Relaxed structures from a DFT study of Co substituting for Rh at the Σ5 (310)[001] symmetric tilt grain boundary in CsCl-type RhAl

They can include metastable forms and reference structures, such as a clean host or a free molecule. Learned potentials proposed many of the starting structures, and made any amorphous part.

A periodic cell (Al78CoRh77, net moment 1.4 μB), relaxed in r2SCAN with the first 24 atoms held:
156
Lattice="8.9356 0 0 0 9.419 0 0 0 25.4271" pbc="T T T"
Rh 0 4.357 0
Rh 2.979 4.357 0
Rh 5.957 4.357 0
Al 1.489 8.92 0
Al 4.468 8.92 0
Al 7.446 8.92 0
Rh 0 1.324 1.293
Rh 2.979 1.324 1.293
Rh 5.957 1.324 1.293
Al 1.489 6.071 1.302
Al 4.468 6.071 1.302
Al 7.446 6.071 1.302
Al 1.489 3.238 1.938
Al 4.468 3.238 1.938
Al 7.446 3.238 1.938
Al 1.489 3.238 23.49
Al 4.468 3.238 23.49
Al 7.446 3.238 23.49
Rh 0 1.324 24.134
Rh 2.979 1.324 24.134
Rh 5.957 1.324 24.134
Al 1.489 6.071 24.125
Al 4.468 6.071 24.125
Al 7.446 6.071 24.125
Rh 0 7.964 2.081
Rh 2.979 7.964 2.08
Rh 5.957 7.964 2.08
Al 4.468 0.45 3.061
Al 1.489 0.45 3.061
Al 7.446 0.45 3.061
Rh -0.001 5.107 3.062
Rh 2.978 5.107 3.062
Rh 5.957 5.107 3.062
Rh -0.001 2.357 4.026
Rh 2.978 2.357 4.026
Rh 5.956 2.357 4.026
Al 1.489 7.063 3.973
Al 4.467 7.063 3.973
Al 7.446 7.063 3.973
Al 1.489 4.21 4.954
Al 4.467 4.211 4.954
Al 7.446 4.21 4.955
Rh -0.001 8.94 4.962
Rh 2.978 8.94 4.961
Rh 5.956 8.94 4.961
Al 1.489 1.423 5.88
Al 4.467 1.422 5.882
Al 7.444 1.423 5.88
Rh -0.001 6.121 5.872
Rh 2.977 6.12 5.867
Rh 5.957 6.12 5.867
Al 1.487 8.005 6.849
Al 4.467 8.005 6.849
Al 7.446 8.006 6.849
Rh 2.978 3.311 6.861
Rh 5.956 3.311 6.861
Rh 8.935 3.312 6.862
Rh 2.977 0.487 7.766
Rh 5.956 0.487 7.766
Rh 8.935 0.487 7.764
Al 1.487 5.222 7.773
Al 4.467 5.222 7.773
Al 7.446 5.222 7.772
Al 1.489 2.367 8.748
Al 7.445 2.367 8.748
Rh 2.973 7.072 8.704
Rh 5.96 7.072 8.704
Rh 8.934 7.082 8.736
Al 4.467 2.364 8.751
Rh 2.977 4.322 9.663
Rh 5.957 4.322 9.663
Rh 8.935 4.33 9.665
Al 1.476 8.976 9.672
Al 4.466 8.972 9.668
Al 7.457 8.977 9.672
Rh 8.934 1.445 10.626
Rh 2.975 1.458 10.642
Rh 5.957 1.459 10.642
Al 1.465 6.197 10.798
Al 4.467 6.188 10.79
Al 7.468 6.197 10.799
Al 1.486 3.349 11.411
Al 7.446 3.349 11.411
Al 4.466 3.353 11.413
Rh 2.952 8.095 11.421
Rh 5.981 8.096 11.42
Co 8.934 8.137 11.451
Al 1.476 0.508 12.701
Al 4.468 0.498 12.713
Al 7.46 0.508 12.7
Rh 0 5.04 12.724
Rh 2.976 5.064 12.719
Rh 5.959 5.064 12.719
Rh 0.003 8.076 13.915
Al 1.5 3.332 14.015
Al 4.47 3.338 14.015
Al 7.44 3.332 14.015
Rh 2.98 8.079 13.994
Rh 5.962 8.078 13.994
Al 1.485 6.167 14.648
Al 7.455 6.167 14.649
Al 4.47 6.171 14.654
Rh 0.003 1.435 14.783
Rh 2.983 1.439 14.787
Rh 5.959 1.439 14.786
Al 1.48 8.95 15.743
Al 7.461 8.95 15.744
Rh 0.002 4.291 15.765
Rh 2.981 4.301 15.769
Rh 5.959 4.301 15.769
Al 4.471 8.954 15.765
Al 1.492 2.343 16.679
Al 4.47 2.345 16.679
Al 7.448 2.343 16.679
Rh 0.002 7.05 16.713
Rh 2.978 7.055 16.729
Rh 5.962 7.055 16.729
Rh 0.002 0.467 17.657
Rh 2.978 0.469 17.66
Rh 5.961 0.469 17.66
Al 1.491 5.201 17.658
Al 4.469 5.205 17.659
Al 7.448 5.201 17.658
Rh 0.002 3.294 18.567
Rh 2.98 3.295 18.567
Rh 5.959 3.295 18.567
Al 1.49 7.99 18.58
Al 4.469 7.99 18.583
Al 7.449 7.99 18.58
Al 1.49 1.41 19.547
Al 4.469 1.409 19.546
Al 7.447 1.41 19.547
Rh 0.001 6.106 19.561
Rh 2.978 6.106 19.564
Rh 5.958 6.106 19.564
Al 1.49 4.198 20.475
Al 4.468 4.199 20.474
Al 7.447 4.198 20.475
Rh 0.001 8.929 20.465
Rh 2.979 8.929 20.467
Rh 5.958 8.929 20.467
Rh 0 2.347 21.401
Rh 2.979 2.348 21.401
Rh 5.957 2.348 21.401
Al 1.49 7.055 21.455
Al 4.468 7.055 21.455
Al 7.447 7.055 21.455
Al 1.49 0.446 22.368
Al 4.468 0.446 22.367
Al 7.446 0.446 22.367
Rh 0 5.102 22.367
Rh 2.979 5.102 22.367
Rh 5.957 5.102 22.367
Rh -0.001 7.961 23.346
Rh 2.978 7.961 23.347
Rh 5.957 7.961 23.347

A periodic cell (Al78CoRh77, net moment 1.1 μB), relaxed in r2SCAN with the first 24 atoms held:
156
Lattice="8.9356 0 0 0 9.419 0 0 0 25.4271" pbc="T T T"
Rh 0 4.357 0
Rh 2.979 4.357 0
Rh 5.957 4.357 0
Al 1.489 8.92 0
Al 4.468 8.92 0
Al 7.446 8.92 0
Rh 0 1.324 1.293
Rh 2.979 1.324 1.293
Rh 5.957 1.324 1.293
Al 1.489 6.071 1.302
Al 4.468 6.071 1.302
Al 7.446 6.071 1.302
Al 1.489 3.238 1.938
Al 4.468 3.238 1.938
Al 7.446 3.238 1.938
Al 1.489 3.238 23.49
Al 4.468 3.238 23.49
Al 7.446 3.238 23.49
Rh 0 1.324 24.134
Rh 2.979 1.324 24.134
Rh 5.957 1.324 24.134
Al 1.489 6.071 24.125
Al 4.468 6.071 24.125
Al 7.446 6.071 24.125
Rh 0 7.962 2.08
Rh 2.979 7.962 2.079
Rh 5.957 7.962 2.08
Al 1.489 0.447 3.059
Al 4.468 0.447 3.06
Al 7.446 0.447 3.059
Rh -0.001 5.106 3.06
Rh 2.978 5.104 3.059
Rh 5.956 5.104 3.059
Rh -0.001 2.352 4.016
Rh 2.979 2.353 4.022
Rh 5.955 2.353 4.022
Al 1.489 7.059 3.974
Al 4.467 7.058 3.976
Al 7.446 7.059 3.974
Al 1.488 4.205 4.951
Al 4.467 4.206 4.955
Al 7.446 4.204 4.951
Rh -0.001 8.936 4.958
Rh 2.978 8.936 4.958
Rh 5.957 8.936 4.958
Al 1.488 1.419 5.876
Al 4.467 1.419 5.88
Al 7.446 1.419 5.876
Rh -0.001 6.112 5.865
Rh 2.975 6.111 5.865
Rh 5.959 6.111 5.865
Rh 8.935 3.303 6.847
Al 1.487 7.999 6.844
Al 4.467 8.002 6.844
Al 7.447 7.999 6.844
Rh 2.977 3.303 6.855
Rh 5.957 3.303 6.856
Rh 2.975 0.485 7.764
Rh 5.958 0.485 7.764
Rh 8.934 0.485 7.76
Al 1.468 5.195 7.789
Al 4.467 5.211 7.768
Al 7.466 5.195 7.789
Al 4.466 2.359 8.749
Rh 2.975 7.064 8.692
Rh 5.958 7.064 8.692
Rh 8.934 7.053 8.7
Al 1.467 2.385 8.752
Al 7.466 2.385 8.752
Co 8.934 4.309 9.626
Rh 2.969 4.312 9.655
Rh 5.964 4.312 9.655
Al 1.486 8.973 9.658
Al 4.466 8.977 9.664
Al 7.446 8.973 9.658
Rh 2.969 1.465 10.644
Rh 5.962 1.465 10.644
Rh 8.933 1.454 10.636
Al 1.468 6.153 10.749
Al 7.464 6.153 10.749
Al 4.466 6.175 10.77
Al 1.439 3.383 11.378
Al 4.466 3.357 11.408
Al 7.493 3.383 11.378
Rh 2.97 8.086 11.418
Rh 5.961 8.086 11.418
Rh 8.934 8.08 11.419
Al 1.486 0.499 12.708
Al 4.468 0.496 12.702
Al 7.45 0.5 12.708
Rh -0.001 5.089 12.725
Rh 2.975 5.072 12.713
Rh 5.959 5.071 12.713
Al 1.488 3.351 13.998
Al 4.469 3.352 14.01
Al 7.451 3.351 13.999
Rh 0.002 8.089 13.999
Rh 2.981 8.091 13.999
Rh 5.959 8.091 13.999
Al 4.469 6.176 14.648
Al 1.493 6.177 14.657
Al 7.445 6.177 14.658
Rh 0.002 1.455 14.783
Rh 2.98 1.455 14.783
Rh 5.96 1.455 14.783
Rh 0.001 4.308 15.774
Rh 2.979 4.309 15.767
Rh 5.959 4.309 15.767
Al 1.491 8.969 15.764
Al 4.47 8.969 15.764
Al 7.448 8.969 15.764
Al 1.49 2.357 16.676
Al 4.469 2.356 16.677
Al 7.449 2.357 16.676
Rh 0.002 7.066 16.733
Rh 2.981 7.064 16.732
Rh 5.958 7.064 16.732
Rh 0.001 0.481 17.665
Rh 2.979 0.481 17.665
Rh 5.958 0.481 17.665
Al 1.49 5.211 17.66
Al 4.469 5.211 17.658
Al 7.447 5.211 17.66
Rh 0.001 3.302 18.572
Rh 2.98 3.303 18.568
Rh 5.958 3.303 18.568
Al 1.49 7.999 18.585
Al 4.469 7.999 18.585
Al 7.447 7.999 18.585
Al 1.49 1.418 19.55
Al 4.468 1.418 19.549
Al 7.447 1.418 19.55
Rh 0 6.113 19.566
Rh 2.979 6.112 19.566
Rh 5.957 6.113 19.567
Al 1.49 4.204 20.476
Al 4.468 4.204 20.475
Al 7.447 4.204 20.476
Rh 0.001 8.935 20.47
Rh 2.979 8.935 20.47
Rh 5.958 8.935 20.47
Rh 0 2.353 21.404
Rh 2.978 2.352 21.403
Rh 5.957 2.352 21.403
Al 1.489 7.059 21.456
Al 4.468 7.059 21.457
Al 7.447 7.059 21.456
Al 1.489 0.449 22.369
Al 4.468 0.449 22.368
Al 7.447 0.449 22.369
Rh 0 5.105 22.368
Rh 2.979 5.104 22.369
Rh 5.957 5.104 22.369
Rh -0.001 7.963 23.348
Rh 2.978 7.963 23.348
Rh 5.956 7.963 23.348

A periodic cell (Al78CoRh77, net moment 0.7 μB), relaxed in r2SCAN with the first 24 atoms held:
156
Lattice="8.9356 0 0 0 9.419 0 0 0 25.4271" pbc="T T T"
Rh 0 4.357 0
Rh 2.979 4.357 0
Rh 5.957 4.357 0
Al 1.489 8.92 0
Al 4.468 8.92 0
Al 7.446 8.92 0
Rh 0 1.324 1.293
Rh 2.979 1.324 1.293
Rh 5.957 1.324 1.293
Al 1.489 6.071 1.302
Al 4.468 6.071 1.302
Al 7.446 6.071 1.302
Al 1.489 3.238 1.938
Al 4.468 3.238 1.938
Al 7.446 3.238 1.938
Al 1.489 3.238 23.49
Al 4.468 3.238 23.49
Al 7.446 3.238 23.49
Rh 0 1.324 24.134
Rh 2.979 1.324 24.134
Rh 5.957 1.324 24.134
Al 1.489 6.071 24.125
Al 4.468 6.071 24.125
Al 7.446 6.071 24.125
Rh 0 7.963 2.082
Rh 2.978 7.963 2.079
Rh 5.957 7.963 2.079
Al 1.489 0.449 3.06
Al 4.468 0.448 3.06
Al 7.446 0.449 3.06
Rh -0.001 5.105 3.06
Rh 2.978 5.105 3.06
Rh 5.956 5.105 3.061
Rh -0.001 2.354 4.024
Rh 2.978 2.354 4.025
Rh 5.956 2.354 4.025
Al 1.489 7.06 3.973
Al 4.467 7.06 3.972
Al 7.445 7.06 3.973
Al 1.489 4.206 4.954
Al 4.467 4.205 4.957
Al 7.445 4.206 4.954
Rh -0.001 8.938 4.963
Rh 2.978 8.937 4.959
Rh 5.956 8.937 4.959
Al 1.489 1.421 5.879
Al 4.467 1.42 5.881
Al 7.445 1.421 5.879
Rh 2.978 6.113 5.864
Rh 5.956 6.113 5.864
Rh 8.935 6.115 5.863
Al 1.488 8 6.844
Al 4.467 7.999 6.845
Al 7.445 8 6.844
Rh 2.976 3.304 6.863
Rh 5.958 3.304 6.863
Rh 8.935 3.307 6.857
Rh 2.977 0.482 7.763
Rh 5.956 0.482 7.763
Rh 8.935 0.49 7.77
Al 1.488 5.214 7.77
Al 4.467 5.211 7.776
Al 7.445 5.214 7.77
Al 4.466 2.356 8.75
Rh 2.975 7.064 8.698
Rh 5.958 7.064 8.698
Rh 8.934 7.069 8.697
Al 1.47 2.349 8.762
Al 7.463 2.349 8.761
Rh 2.973 4.305 9.666
Rh 5.961 4.305 9.666
Rh 8.935 4.31 9.657
Al 1.474 8.992 9.662
Al 4.466 8.969 9.658
Al 7.458 8.992 9.662
Co 8.934 1.432 10.604
Rh 2.962 1.451 10.634
Rh 5.97 1.451 10.633
Al 1.486 6.172 10.78
Al 4.467 6.174 10.78
Al 7.447 6.172 10.781
Al 1.456 3.303 11.402
Al 4.466 3.335 11.412
Al 7.476 3.302 11.402
Rh 2.971 8.095 11.418
Rh 5.961 8.095 11.417
Rh 8.934 8.111 11.415
Al 1.478 0.512 12.688
Al 4.468 0.497 12.707
Al 7.458 0.513 12.687
Rh 0 5.036 12.712
Rh 2.976 5.051 12.709
Rh 5.959 5.051 12.709
Al 1.496 3.333 14.006
Al 4.47 3.337 14.012
Al 7.444 3.333 14.006
Rh 0.003 8.086 13.996
Rh 2.981 8.087 13.998
Rh 5.96 8.087 13.998
Al 1.488 6.17 14.641
Al 4.469 6.172 14.64
Al 7.451 6.17 14.641
Rh 0.003 1.441 14.776
Rh 2.983 1.443 14.789
Rh 5.958 1.443 14.789
Rh 0.002 4.301 15.763
Rh 2.979 4.305 15.764
Rh 5.959 4.305 15.764
Al 1.492 8.96 15.763
Al 4.47 8.958 15.766
Al 7.448 8.96 15.763
Al 1.491 2.35 16.675
Al 4.469 2.35 16.677
Al 7.448 2.35 16.675
Rh 0.002 7.057 16.728
Rh 2.98 7.057 16.729
Rh 5.959 7.057 16.729
Rh 0.001 0.476 17.66
Rh 2.979 0.475 17.665
Rh 5.959 0.475 17.665
Al 1.49 5.206 17.657
Al 4.469 5.206 17.657
Al 7.448 5.205 17.657
Rh 0.001 3.298 18.567
Rh 2.98 3.299 18.566
Rh 5.959 3.299 18.567
Al 1.49 7.993 18.582
Al 4.469 7.992 18.584
Al 7.447 7.993 18.582
Al 1.49 1.414 19.548
Al 4.468 1.414 19.549
Al 7.447 1.414 19.548
Rh 0 6.109 19.564
Rh 2.979 6.108 19.564
Rh 5.958 6.108 19.564
Al 1.49 4.201 20.474
Al 4.468 4.201 20.474
Al 7.447 4.201 20.474
Rh 0.001 8.932 20.467
Rh 2.979 8.931 20.469
Rh 5.958 8.931 20.469
Rh 0 2.35 21.402
Rh 5.957 2.35 21.402
Rh 2.978 2.35 21.402
Al 1.49 7.056 21.455
Al 4.468 7.056 21.456
Al 7.447 7.056 21.455
Al 1.489 0.447 22.368
Al 4.468 0.447 22.368
Al 7.447 0.447 22.368
Rh 0 5.103 22.367
Rh 2.979 5.103 22.368
Rh 5.957 5.103 22.368
Rh -0.001 7.962 23.347
Rh 2.978 7.962 23.348
Rh 5.957 7.962 23.348

A periodic cell (Al78CoRh77, net moment 1 μB), relaxed in r2SCAN with the first 24 atoms held:
156
Lattice="8.9356 0 0 0 9.419 0 0 0 25.4271" pbc="T T T"
Rh 0 4.357 0
Rh 2.979 4.357 0
Rh 5.957 4.357 0
Al 1.489 8.92 0
Al 4.468 8.92 0
Al 7.446 8.92 0
Rh 0 1.324 1.293
Rh 2.979 1.324 1.293
Rh 5.957 1.324 1.293
Al 1.489 6.071 1.302
Al 4.468 6.071 1.302
Al 7.446 6.071 1.302
Al 1.489 3.238 1.938
Al 4.468 3.238 1.938
Al 7.446 3.238 1.938
Al 1.489 3.238 23.49
Al 4.468 3.238 23.49
Al 7.446 3.238 23.49
Rh 0 1.324 24.134
Rh 2.979 1.324 24.134
Rh 5.957 1.324 24.134
Al 1.489 6.071 24.125
Al 4.468 6.071 24.125
Al 7.446 6.071 24.125
Rh 0 7.962 2.077
Rh 2.979 7.962 2.077
Rh 5.957 7.962 2.077
Al 1.489 0.448 3.058
Al 4.468 0.447 3.058
Al 7.446 0.448 3.058
Rh -0.001 5.105 3.058
Rh 2.978 5.104 3.058
Rh 5.957 5.104 3.058
Rh 0 2.352 4.018
Rh 2.979 2.353 4.022
Rh 5.956 2.353 4.022
Al 1.489 7.06 3.97
Al 4.468 7.061 3.969
Al 7.446 7.06 3.97
Al 1.489 4.204 4.949
Al 7.446 4.204 4.949
Al 4.467 4.204 4.952
Rh -0.001 8.936 4.956
Rh 2.978 8.936 4.957
Rh 5.956 8.936 4.957
Al 1.489 1.418 5.876
Al 4.467 1.417 5.878
Al 7.446 1.418 5.876
Rh -0.001 6.114 5.859
Rh 2.979 6.113 5.859
Rh 5.956 6.113 5.859
Rh -0.001 3.301 6.844
Al 1.489 8 6.842
Al 4.467 7.999 6.843
Al 7.446 8 6.842
Rh 2.979 3.303 6.856
Rh 5.955 3.303 6.856
Rh -0.001 0.482 7.759
Rh 2.978 0.482 7.762
Rh 5.956 0.482 7.762
Al 1.49 5.212 7.761
Al 4.467 5.212 7.769
Al 7.444 5.212 7.761
Al 1.487 2.359 8.748
Al 7.447 2.359 8.748
Rh 2.977 7.064 8.694
Rh 5.957 7.064 8.694
Rh 8.935 7.066 8.691
Al 4.467 2.357 8.752
Rh 8.935 4.312 9.632
Rh 2.975 4.311 9.657
Rh 5.958 4.311 9.657
Al 1.486 8.973 9.661
Al 4.466 8.974 9.665
Al 7.447 8.972 9.661
Rh 2.974 1.459 10.646
Rh 5.958 1.458 10.646
Rh 8.934 1.458 10.642
Al 1.475 6.162 10.783
Al 4.467 6.174 10.779
Al 7.458 6.162 10.783
Al 1.461 3.37 11.423
Al 4.466 3.356 11.416
Al 7.471 3.37 11.423
Rh 2.973 8.086 11.422
Rh 5.96 8.086 11.422
Rh 8.934 8.081 11.421
Al 1.486 0.499 12.715
Al 4.468 0.492 12.715
Al 7.451 0.499 12.715
Co 0 5.067 12.716
Rh 2.956 5.074 12.716
Rh 5.978 5.074 12.717
Al 1.465 3.37 14.008
Al 4.47 3.356 14.015
Al 7.475 3.37 14.008
Rh 0.003 8.079 14.005
Rh 2.977 8.085 14.004
Rh 5.964 8.085 14.004
Al 1.478 6.163 14.648
Al 7.461 6.163 14.648
Al 4.47 6.175 14.652
Rh 0.003 1.457 14.787
Rh 2.978 1.458 14.784
Rh 5.963 1.458 14.784
Rh 0.002 4.311 15.798
Rh 2.978 4.31 15.772
Rh 5.961 4.31 15.773
Al 1.49 8.97 15.766
Al 4.47 8.972 15.762
Al 7.45 8.97 15.766
Al 1.489 2.358 16.681
Al 4.469 2.357 16.677
Al 7.45 2.358 16.681
Rh 0.002 7.066 16.737
Rh 2.98 7.064 16.735
Rh 5.96 7.064 16.735
Rh 0.001 0.482 17.669
Rh 2.98 0.482 17.666
Rh 5.958 0.482 17.666
Al 1.493 5.212 17.668
Al 4.469 5.212 17.66
Al 7.446 5.212 17.668
Rh 0.001 3.3 18.585
Rh 2.981 3.303 18.573
Rh 5.957 3.303 18.573
Al 1.491 7.999 18.586
Al 4.469 7.999 18.584
Al 7.448 7.999 18.586
Al 1.49 1.418 19.553
Al 4.468 1.417 19.551
Al 7.447 1.418 19.552
Rh 0.001 6.114 19.57
Rh 2.98 6.113 19.57
Rh 5.957 6.113 19.57
Al 1.49 4.203 20.479
Al 4.468 4.204 20.477
Al 7.447 4.203 20.479
Rh 0.001 8.935 20.472
Rh 2.979 8.935 20.471
Rh 5.958 8.935 20.471
Rh 0 2.352 21.409
Rh 2.979 2.352 21.406
Rh 5.956 2.352 21.405
Al 1.49 7.059 21.458
Al 4.468 7.06 21.458
Al 7.447 7.059 21.458
Al 1.489 0.449 22.369
Al 4.468 0.448 22.369
Al 7.447 0.449 22.369
Rh 0 5.105 22.37
Rh 2.979 5.104 22.37
Rh 5.957 5.104 22.37
Rh -0.001 7.962 23.349
Rh 2.978 7.962 23.35
Rh 5.957 7.963 23.349

A slab (Al78CoRh77, net moment 0.9 μB), relaxed in r2SCAN with the first 24 atoms held:
156
Lattice="8.9356 0 0 0 9.419 0 0 0 38.47" pbc="T T F"
Al 1.491 3.22 15.878
Al 4.47 3.22 15.878
Al 7.448 3.22 15.878
Rh 0.002 1.298 16.538
Rh 2.98 1.298 16.538
Rh 5.959 1.298 16.538
Al 1.491 6.065 16.52
Al 4.47 6.065 16.52
Al 7.448 6.065 16.52
Rh 0.002 4.334 17.822
Rh 2.98 4.334 17.822
Rh 5.959 4.334 17.822
Al 1.491 8.882 17.813
Al 4.47 8.882 17.813
Al 7.448 8.882 17.813
Rh 0.002 1.294 19.109
Rh 2.98 1.294 19.109
Rh 5.959 1.294 19.109
Al 1.491 6.041 19.126
Al 4.47 6.041 19.126
Al 7.448 6.041 19.126
Al 1.491 3.213 19.758
Al 4.47 3.213 19.758
Al 7.448 3.213 19.758
Al 1.492 3.183 6.507
Al 4.47 3.183 6.507
Al 7.449 3.183 6.507
Rh 0.002 1.373 7.343
Rh 2.981 1.373 7.343
Rh 5.959 1.373 7.342
Al 1.491 8.889 8.114
Al 4.469 8.889 8.114
Al 7.448 8.889 8.114
Rh 0.003 4.236 8.2
Rh 2.981 4.236 8.2
Rh 5.96 4.236 8.2
Al 1.491 2.373 9.122
Al 4.47 2.373 9.122
Al 7.448 2.373 9.122
Rh 0.001 7.109 9.135
Rh 2.979 7.109 9.134
Rh 5.958 7.109 9.134
Al 1.491 5.226 9.983
Al 4.47 5.226 9.983
Al 7.448 5.226 9.983
Rh 0.002 0.482 10.09
Rh 2.98 0.482 10.09
Rh 5.959 0.482 10.09
Al 1.491 7.981 10.947
Al 4.469 7.981 10.947
Al 7.448 7.981 10.947
Rh 0.002 3.31 11.011
Rh 2.981 3.31 11.011
Rh 5.959 3.31 11.011
Al 1.491 1.412 11.94
Al 4.469 1.412 11.94
Al 7.448 1.412 11.94
Rh 0.002 6.095 11.978
Rh 2.98 6.095 11.978
Rh 5.959 6.095 11.978
Al 1.491 4.203 12.873
Al 4.47 4.203 12.873
Al 7.448 4.203 12.873
Rh 0.002 8.922 12.862
Rh 2.98 8.922 12.862
Rh 5.958 8.922 12.862
Rh 0.001 2.343 13.82
Rh 2.98 2.343 13.82
Rh 5.958 2.343 13.82
Al 1.491 7.047 13.834
Al 4.469 7.047 13.834
Al 7.448 7.047 13.834
Al 1.491 0.436 14.751
Al 4.469 0.436 14.751
Al 7.448 0.436 14.751
Rh 0.002 5.09 14.783
Rh 2.98 5.09 14.783
Rh 5.959 5.09 14.783
Rh 0.002 7.951 15.736
Rh 2.981 7.951 15.736
Rh 5.959 7.951 15.736
Rh 0.001 7.935 19.902
Rh 2.98 7.935 19.902
Rh 5.958 7.935 19.903
Al 1.491 0.422 20.875
Al 4.469 0.422 20.875
Al 7.448 0.422 20.875
Rh 0.001 5.077 20.882
Rh 2.98 5.08 20.887
Rh 5.958 5.08 20.887
Rh 0.001 2.323 21.838
Rh 2.98 2.323 21.839
Rh 5.958 2.323 21.839
Al 1.491 7.029 21.794
Al 4.469 7.03 21.795
Al 7.448 7.029 21.794
Al 1.491 4.175 22.771
Al 4.47 4.176 22.773
Al 7.448 4.175 22.771
Rh 0.002 8.911 22.782
Rh 2.981 8.911 22.781
Rh 5.959 8.911 22.781
Al 1.491 1.391 23.693
Al 4.469 1.39 23.696
Al 7.448 1.391 23.693
Rh 0.002 6.084 23.689
Rh 2.981 6.088 23.699
Rh 5.959 6.088 23.699
Al 1.49 7.98 24.649
Al 7.449 7.98 24.649
Rh 0.002 3.264 24.66
Rh 2.981 3.264 24.663
Rh 5.959 3.264 24.663
Al 4.47 7.981 24.652
Rh 0.002 0.463 25.599
Rh 2.977 0.46 25.6
Rh 5.962 0.46 25.6
Al 1.49 5.156 25.596
Al 4.47 5.157 25.599
Al 7.449 5.156 25.596
Rh 0.002 7.056 26.519
Rh 2.978 7.052 26.52
Rh 5.961 7.053 26.52
Al 1.493 2.333 26.575
Al 4.47 2.333 26.58
Al 7.447 2.333 26.575
Rh 0.002 4.208 27.445
Rh 2.979 4.211 27.451
Rh 5.961 4.211 27.451
Al 1.467 8.96 27.502
Al 4.47 8.972 27.479
Al 7.473 8.96 27.502
Al 1.472 6.131 28.413
Al 4.47 6.108 28.409
Al 7.467 6.131 28.413
Rh 0.003 1.444 28.51
Rh 2.981 1.448 28.512
Rh 5.96 1.448 28.512
Co 0.002 8.013 29.274
Rh 2.972 8.022 29.267
Rh 5.967 8.022 29.267
Al 1.502 3.332 29.464
Al 4.469 3.335 29.485
Al 7.438 3.332 29.464
Rh 0.001 5.224 30.184
Rh 2.975 5.234 30.189
Rh 5.963 5.234 30.189
Al 1.459 0.379 30.315
Al 4.47 0.413 30.341
Al 7.481 0.379 30.315
Al 1.462 6.988 31.178
Al 4.469 6.971 31.214
Al 7.477 6.988 31.178
Rh 0.002 8.777 31.98
Rh 2.97 8.77 31.968
Rh 5.97 8.77 31.968
